Relaxed structures from a DFT study of CH2F2 adsorbed on Ru(0001), with a full layer of H in fcc hollows

They can include metastable forms and reference structures, such as a clean host or a free molecule. Learned potentials proposed many of the starting structures, and made any amorphous part.

A slab (CF2H18Ru64), relaxed in r2SCAN+rVV10 with the first 32 atoms held:
85
Lattice="10.788 0 0 -5.394 9.3427 0 0 0 24" pbc="T T F"
Ru 0 1.557 5
Ru 2.697 1.557 5
Ru 5.394 1.557 5
Ru 8.091 1.557 5
Ru -1.349 3.893 5
Ru 1.349 3.893 5
Ru 4.045 3.893 5
Ru 6.743 3.893 5
Ru -2.697 6.229 5
Ru 0 6.229 5
Ru 2.697 6.229 5
Ru 5.394 6.229 5
Ru -4.045 8.564 5
Ru -1.349 8.564 5
Ru 1.349 8.564 5
Ru 4.045 8.564 5
Ru 1.349 0.779 7.126
Ru 4.045 0.779 7.126
Ru 6.743 0.779 7.126
Ru 9.44 0.779 7.126
Ru 0 3.114 7.126
Ru 2.697 3.114 7.126
Ru 5.394 3.114 7.126
Ru 8.091 3.114 7.126
Ru -1.349 5.45 7.126
Ru 1.349 5.45 7.126
Ru 4.045 5.45 7.126
Ru 6.743 5.45 7.126
Ru -2.697 7.786 7.126
Ru 0 7.786 7.126
Ru 2.697 7.786 7.126
Ru 5.394 7.786 7.126
Ru 0.005 1.555 9.232
Ru 2.702 1.554 9.233
Ru 5.399 1.554 9.232
Ru 8.096 1.555 9.232
Ru -1.344 3.89 9.232
Ru 1.353 3.89 9.231
Ru 4.051 3.89 9.231
Ru 6.748 3.89 9.232
Ru -2.692 6.226 9.231
Ru 0.005 6.226 9.232
Ru 2.702 6.226 9.232
Ru 5.399 6.226 9.232
Ru -4.041 8.562 9.234
Ru -1.343 8.562 9.233
Ru 1.354 8.562 9.233
Ru 4.05 8.562 9.233
Ru 1.356 0.773 11.336
Ru 4.054 0.772 11.335
Ru 6.749 0.774 11.338
Ru 9.448 0.774 11.338
Ru 0.007 3.11 11.337
Ru 2.705 3.11 11.338
Ru 5.403 3.11 11.337
Ru 8.099 3.11 11.337
Ru -1.342 5.446 11.337
Ru 1.356 5.446 11.337
Ru 4.054 5.446 11.337
Ru 6.751 5.446 11.337
Ru -2.689 7.782 11.337
Ru 0.007 7.783 11.338
Ru 2.705 7.782 11.337
Ru 5.402 7.782 11.338
H -1.336 2.33 12.375
H 1.36 2.34 12.366
H 4.055 2.34 12.364
H 6.75 2.33 12.375
H -2.687 4.666 12.373
H 0.01 4.666 12.373
H 2.707 4.664 12.373
H 5.405 4.666 12.373
H -4.035 7.003 12.374
H -1.338 7.003 12.374
H 1.359 7 12.373
H 4.056 7 12.373
H -2.687 9.327 12.366
H 0.016 9.333 12.374
H 2.707 9.337 12.373
H 5.399 9.333 12.374
H 2.715 2.648 14.475
F 1.637 1.007 14.861
F 3.84 1.037 14.854
C 2.729 1.773 15.132
H 2.729 2.019 16.196

A slab (CF2H18Ru64), relaxed in r2SCAN+rVV10 with the first 32 atoms held:
85
Lattice="10.788 0 0 -5.394 9.3427 0 0 0 24" pbc="T T F"
Ru 0 1.557 5
Ru 2.697 1.557 5
Ru 5.394 1.557 5
Ru 8.091 1.557 5
Ru -1.349 3.893 5
Ru 1.349 3.893 5
Ru 4.045 3.893 5
Ru 6.743 3.893 5
Ru -2.697 6.229 5
Ru 0 6.229 5
Ru 2.697 6.229 5
Ru 5.394 6.229 5
Ru -4.045 8.564 5
Ru -1.349 8.564 5
Ru 1.349 8.564 5
Ru 4.045 8.564 5
Ru 1.349 0.779 7.126
Ru 4.045 0.779 7.126
Ru 6.743 0.779 7.126
Ru 9.44 0.779 7.126
Ru 0 3.114 7.126
Ru 2.697 3.114 7.126
Ru 5.394 3.114 7.126
Ru 8.091 3.114 7.126
Ru -1.349 5.45 7.126
Ru 1.349 5.45 7.126
Ru 4.045 5.45 7.126
Ru 6.743 5.45 7.126
Ru -2.697 7.786 7.126
Ru 0 7.786 7.126
Ru 2.697 7.786 7.126
Ru 5.394 7.786 7.126
Ru 0.005 1.554 9.233
Ru 2.703 1.554 9.233
Ru 5.399 1.554 9.233
Ru 8.096 1.554 9.233
Ru -1.344 3.89 9.232
Ru 1.353 3.89 9.233
Ru 4.051 3.89 9.232
Ru 6.747 3.891 9.231
Ru -2.692 6.226 9.233
Ru 0.005 6.226 9.232
Ru 2.702 6.226 9.233
Ru 5.399 6.226 9.233
Ru -4.04 8.561 9.23
Ru -1.344 8.561 9.232
Ru 1.354 8.561 9.232
Ru 4.051 8.562 9.232
Ru 1.356 0.773 11.336
Ru 4.054 0.775 11.338
Ru 6.75 0.774 11.337
Ru 9.446 0.775 11.338
Ru 0.005 3.113 11.334
Ru 2.707 3.112 11.334
Ru 5.4 3.111 11.337
Ru 8.1 3.111 11.337
Ru -1.34 5.444 11.338
Ru 1.356 5.444 11.339
Ru 4.052 5.444 11.338
Ru 6.75 5.445 11.338
Ru -2.69 7.781 11.337
Ru 0.008 7.782 11.337
Ru 2.704 7.782 11.337
Ru 5.402 7.781 11.337
H 1.358 2.322 12.348
H 4.063 2.326 12.372
H 6.753 2.33 12.371
H 9.442 2.325 12.372
H -2.686 4.665 12.374
H 0.012 4.672 12.375
H 2.705 4.671 12.375
H 5.403 4.665 12.374
H -4.035 7 12.373
H -1.34 7.002 12.372
H 1.359 7.002 12.373
H 4.057 7.002 12.372
H -5.383 9.341 12.374
H -2.688 9.341 12.374
H 0.01 9.337 12.374
H 2.708 9.338 12.374
H 1.318 1.161 14.508
F 0.242 2.81 14.867
F 2.446 2.773 14.874
C 1.331 2.043 15.154
H 1.323 1.81 16.221

A slab (CF2H18Ru64), relaxed in r2SCAN+rVV10 with the first 32 atoms held:
85
Lattice="10.788 0 0 -5.394 9.3427 0 0 0 24" pbc="T T F"
Ru 0 1.557 5
Ru 2.697 1.557 5
Ru 5.394 1.557 5
Ru 8.091 1.557 5
Ru -1.349 3.893 5
Ru 1.349 3.893 5
Ru 4.045 3.893 5
Ru 6.743 3.893 5
Ru -2.697 6.229 5
Ru 0 6.229 5
Ru 2.697 6.229 5
Ru 5.394 6.229 5
Ru -4.045 8.564 5
Ru -1.349 8.564 5
Ru 1.349 8.564 5
Ru 4.045 8.564 5
Ru 1.349 0.779 7.126
Ru 4.045 0.779 7.126
Ru 6.743 0.779 7.126
Ru 9.44 0.779 7.126
Ru 0 3.114 7.126
Ru 2.697 3.114 7.126
Ru 5.394 3.114 7.126
Ru 8.091 3.114 7.126
Ru -1.349 5.45 7.126
Ru 1.349 5.45 7.126
Ru 4.045 5.45 7.126
Ru 6.743 5.45 7.126
Ru -2.697 7.786 7.126
Ru 0 7.786 7.126
Ru 2.697 7.786 7.126
Ru 5.394 7.786 7.126
Ru 0.005 1.555 9.233
Ru 2.702 1.555 9.231
Ru 5.399 1.555 9.232
Ru 8.096 1.554 9.234
Ru -1.343 3.89 9.233
Ru 1.354 3.89 9.232
Ru 4.051 3.891 9.232
Ru 6.747 3.89 9.231
Ru -2.692 6.226 9.232
Ru 0.005 6.226 9.233
Ru 2.702 6.226 9.232
Ru 5.399 6.226 9.232
Ru -4.04 8.561 9.231
Ru -1.343 8.562 9.232
Ru 1.354 8.561 9.233
Ru 4.051 8.562 9.232
Ru 1.356 0.774 11.338
Ru 4.054 0.775 11.337
Ru 6.751 0.774 11.338
Ru 9.445 0.775 11.336
Ru 0.006 3.111 11.336
Ru 2.705 3.111 11.337
Ru 5.402 3.11 11.337
Ru 8.099 3.11 11.337
Ru -1.34 5.445 11.338
Ru 1.356 5.445 11.338
Ru 4.053 5.446 11.337
Ru 6.75 5.445 11.337
Ru -2.689 7.781 11.337
Ru 0.008 7.781 11.337
Ru 2.705 7.782 11.338
Ru 5.401 7.78 11.337
H -1.347 2.335 12.365
H 1.366 2.324 12.366
H 4.056 2.33 12.373
H 6.754 2.329 12.374
H -2.686 4.665 12.374
H 0.01 4.673 12.373
H 2.706 4.664 12.374
H 5.405 4.665 12.373
H -4.035 7 12.373
H -1.339 7.002 12.373
H 1.359 7.001 12.373
H 4.057 7.004 12.374
H -5.375 9.334 12.366
H -2.688 9.338 12.374
H 0.009 9.338 12.373
H 2.701 9.333 12.373
H 0.925 1.031 14.488
F 9.752 0.868 14.857
F 0.043 2.79 14.853
C 0.157 1.464 15.136
H 0.363 1.35 16.202

A slab (CF2H18Ru64), relaxed in rev-vdW-DF2 with the first 32 atoms held:
85
Lattice="10.8452 0 0 -5.4226 9.3922 0 0 0 24.1272" pbc="T T F"
Ru 0 1.565 5.027
Ru 2.711 1.565 5.027
Ru 5.423 1.565 5.027
Ru 8.134 1.565 5.027
Ru -1.356 3.914 5.027
Ru 1.356 3.914 5.027
Ru 4.066 3.914 5.027
Ru 6.779 3.914 5.027
Ru -2.711 6.262 5.027
Ru 0 6.262 5.027
Ru 2.711 6.262 5.027
Ru 5.423 6.262 5.027
Ru -4.066 8.609 5.027
Ru -1.356 8.609 5.027
Ru 1.356 8.609 5.027
Ru 4.066 8.609 5.027
Ru 1.356 0.783 7.164
Ru 4.066 0.783 7.164
Ru 6.779 0.783 7.164
Ru 9.49 0.783 7.164
Ru 0 3.131 7.164
Ru 2.711 3.131 7.164
Ru 5.423 3.131 7.164
Ru 8.134 3.131 7.164
Ru -1.356 5.479 7.164
Ru 1.356 5.479 7.164
Ru 4.066 5.479 7.164
Ru 6.779 5.479 7.164
Ru -2.711 7.827 7.164
Ru 0 7.827 7.164
Ru 2.711 7.827 7.164
Ru 5.423 7.827 7.164
Ru 0.005 1.563 9.281
Ru 2.716 1.563 9.281
Ru 5.428 1.563 9.281
Ru 8.139 1.563 9.281
Ru -1.351 3.911 9.281
Ru 1.36 3.911 9.28
Ru 4.072 3.911 9.279
Ru 6.784 3.91 9.281
Ru -2.706 6.259 9.28
Ru 0.005 6.259 9.281
Ru 2.716 6.259 9.281
Ru 5.428 6.259 9.28
Ru -4.062 8.607 9.281
Ru -1.35 8.607 9.281
Ru 1.361 8.607 9.281
Ru 4.072 8.607 9.281
Ru 1.363 0.777 11.394
Ru 4.074 0.777 11.394
Ru 6.784 0.779 11.396
Ru 9.497 0.779 11.396
Ru 0.006 3.127 11.395
Ru 2.718 3.127 11.395
Ru 5.431 3.127 11.395
Ru 8.141 3.127 11.396
Ru -1.349 5.475 11.396
Ru 1.362 5.476 11.396
Ru 4.074 5.476 11.395
Ru 6.785 5.475 11.396
Ru -2.704 7.824 11.396
Ru 0.006 7.824 11.396
Ru 2.718 7.823 11.396
Ru 5.43 7.824 11.396
H -1.344 2.343 12.442
H 1.366 2.349 12.434
H 4.075 2.349 12.434
H 6.785 2.343 12.441
H -2.702 4.691 12.44
H 0.009 4.691 12.44
H 2.721 4.688 12.44
H 5.432 4.691 12.441
H -4.058 7.04 12.441
H -1.347 7.04 12.441
H 1.365 7.038 12.44
H 4.076 7.038 12.44
H -5.416 9.385 12.441
H -2.702 9.382 12.438
H 0.012 9.385 12.441
H 2.721 9.387 12.44
H 2.716 2.757 14.624
F 1.626 1.127 15.091
F 3.849 1.158 15.094
C 2.727 1.911 15.329
H 2.721 2.212 16.387

A slab (CF2H18Ru64), relaxed in vdW-DF2 with the first 32 atoms held:
85
Lattice="11.1785 0 0 -5.5893 9.6809 0 0 0 24.8688" pbc="T T F"
Ru 0 1.613 5.181
Ru 2.795 1.613 5.181
Ru 5.589 1.613 5.181
Ru 8.384 1.613 5.181
Ru -1.398 4.034 5.181
Ru 1.398 4.034 5.181
Ru 4.191 4.034 5.181
Ru 6.987 4.034 5.181
Ru -2.795 6.455 5.181
Ru 0 6.455 5.181
Ru 2.795 6.455 5.181
Ru 5.589 6.455 5.181
Ru -4.191 8.874 5.181
Ru -1.398 8.874 5.181
Ru 1.398 8.874 5.181
Ru 4.191 8.874 5.181
Ru 1.398 0.807 7.384
Ru 4.191 0.807 7.384
Ru 6.987 0.807 7.384
Ru 9.782 0.807 7.384
Ru 0 3.227 7.384
Ru 2.795 3.227 7.384
Ru 5.589 3.227 7.384
Ru 8.384 3.227 7.384
Ru -1.398 5.647 7.384
Ru 1.398 5.647 7.384
Ru 4.191 5.647 7.384
Ru 6.987 5.647 7.384
Ru -2.795 8.068 7.384
Ru 0 8.068 7.384
Ru 2.795 8.068 7.384
Ru 5.589 8.068 7.384
Ru 0.006 1.611 9.566
Ru 2.8 1.61 9.566
Ru 5.595 1.61 9.566
Ru 8.389 1.611 9.566
Ru -1.392 4.03 9.566
Ru 1.402 4.031 9.565
Ru 4.198 4.031 9.565
Ru 6.993 4.03 9.566
Ru -2.789 6.451 9.565
Ru 0.005 6.451 9.566
Ru 2.8 6.451 9.566
Ru 5.595 6.451 9.566
Ru -4.187 8.871 9.567
Ru -1.391 8.871 9.567
Ru 1.403 8.871 9.566
Ru 4.197 8.871 9.567
Ru 1.403 0.801 11.744
Ru 4.2 0.801 11.744
Ru 6.992 0.803 11.747
Ru 9.789 0.803 11.747
Ru 0.006 3.223 11.746
Ru 2.801 3.224 11.747
Ru 5.596 3.223 11.746
Ru 8.39 3.223 11.747
Ru -1.392 5.645 11.746
Ru 1.403 5.644 11.746
Ru 4.199 5.644 11.746
Ru 6.994 5.644 11.746
Ru -2.788 8.064 11.746
Ru 0.006 8.065 11.747
Ru 2.801 8.064 11.746
Ru 5.596 8.065 11.747
H -1.389 2.417 12.77
H 1.409 2.425 12.765
H 4.194 2.425 12.765
H 6.991 2.417 12.77
H -2.788 4.837 12.769
H 0.006 4.837 12.768
H 2.801 4.833 12.77
H 5.596 4.837 12.768
H -4.186 7.258 12.77
H -1.391 7.259 12.77
H 1.403 7.256 12.769
H 4.198 7.256 12.769
H -2.789 9.67 12.759
H 0.01 9.674 12.769
H 2.801 9.678 12.768
H 5.591 9.674 12.769
H 2.799 2.559 15.097
F 1.671 0.917 15.446
F 3.927 0.918 15.449
C 2.798 1.681 15.742
H 2.797 1.898 16.808
